Relaxed surfaces of CsNO3 (R3m)

Miller indices refer to the conventional cell with roughly a = 6.0 Å, c = 9.0 Å. A slab's termination, or an adsorbate's site, needn't be the most stable one. Unless it was free, the lattice is the bulk crystal's, which may come from another functional.

A (01-12) slab (5 Cs, 5 N and 15 O atoms), relaxed in r2SCAN with the first 5 atoms held:
25
Lattice="4.5806 0 0 0 6.1772 0 0 0 30.9891" pbc="T T F"
O 0.952 1.087 14.904
O 0.952 5.091 14.904
N 1.433 0 15.307
Cs 3.271 3.089 15.868
O 2.418 0 16.085
O 2.955 1.086 7.914
O 2.955 5.091 7.914
N 3.404 0 8.336
Cs 0.735 3.089 8.54
O 4.332 0 9.195
O 1.775 2.005 11.508
O 1.775 4.173 11.508
N 2.197 3.089 11.97
Cs 4.095 0 12.163
O 3.061 3.089 12.886
O 0.506 2.004 18.469
O 0.506 4.173 18.469
N 0.967 3.089 18.884
Cs 2.864 0 19.086
O 1.921 3.089 19.71
O 4.098 1.086 22.021
O 4.098 5.091 22.021
N 4.558 0 22.455
Cs 1.857 3.089 22.665
O 0.897 0 23.303

A (01-15) slab (7 Cs, 7 N and 21 O atoms), relaxed in r2SCAN with the first 13 atoms held:
35
Lattice="6.1772 0 0 3.0886 9.3678 0 0 0 26.8063" pbc="T T F"
O 1.087 1.726 11.473
O 5.091 1.726 11.473
N 6.177 1.133 11.677
O 3.089 9.303 12.05
O 5.091 6.002 13.114
O 7.264 6.002 13.114
Cs 3.089 3.492 13.184
N 6.177 5.409 13.319
O 6.177 4.211 13.692
O 2.002 0.911 14.756
O 4.175 0.911 14.756
Cs 3.089 7.768 14.825
N 3.089 0.318 14.96
O 2.002 2.523 8.297
O 4.175 2.523 8.297
N 3.089 1.922 8.434
Cs 6.177 0.13 8.482
O 3.089 0.683 8.699
O 4.176 6.848 9.767
O 8.178 6.848 9.767
Cs 6.177 4.335 9.918
N 3.089 6.265 10.014
O 3.089 5.11 10.486
Cs 6.177 8.577 11.608
O 6.177 8.482 15.314
O 2 5.233 16.445
O 4.177 5.233 16.445
Cs 6.177 2.599 16.535
N 3.089 4.637 16.661
O 3.089 3.455 17.059
O 4.174 9.315 17.884
O 8.18 9.315 17.884
Cs 6.177 7.03 18.099
N 3.089 8.757 18.178
O 3.089 7.634 18.737
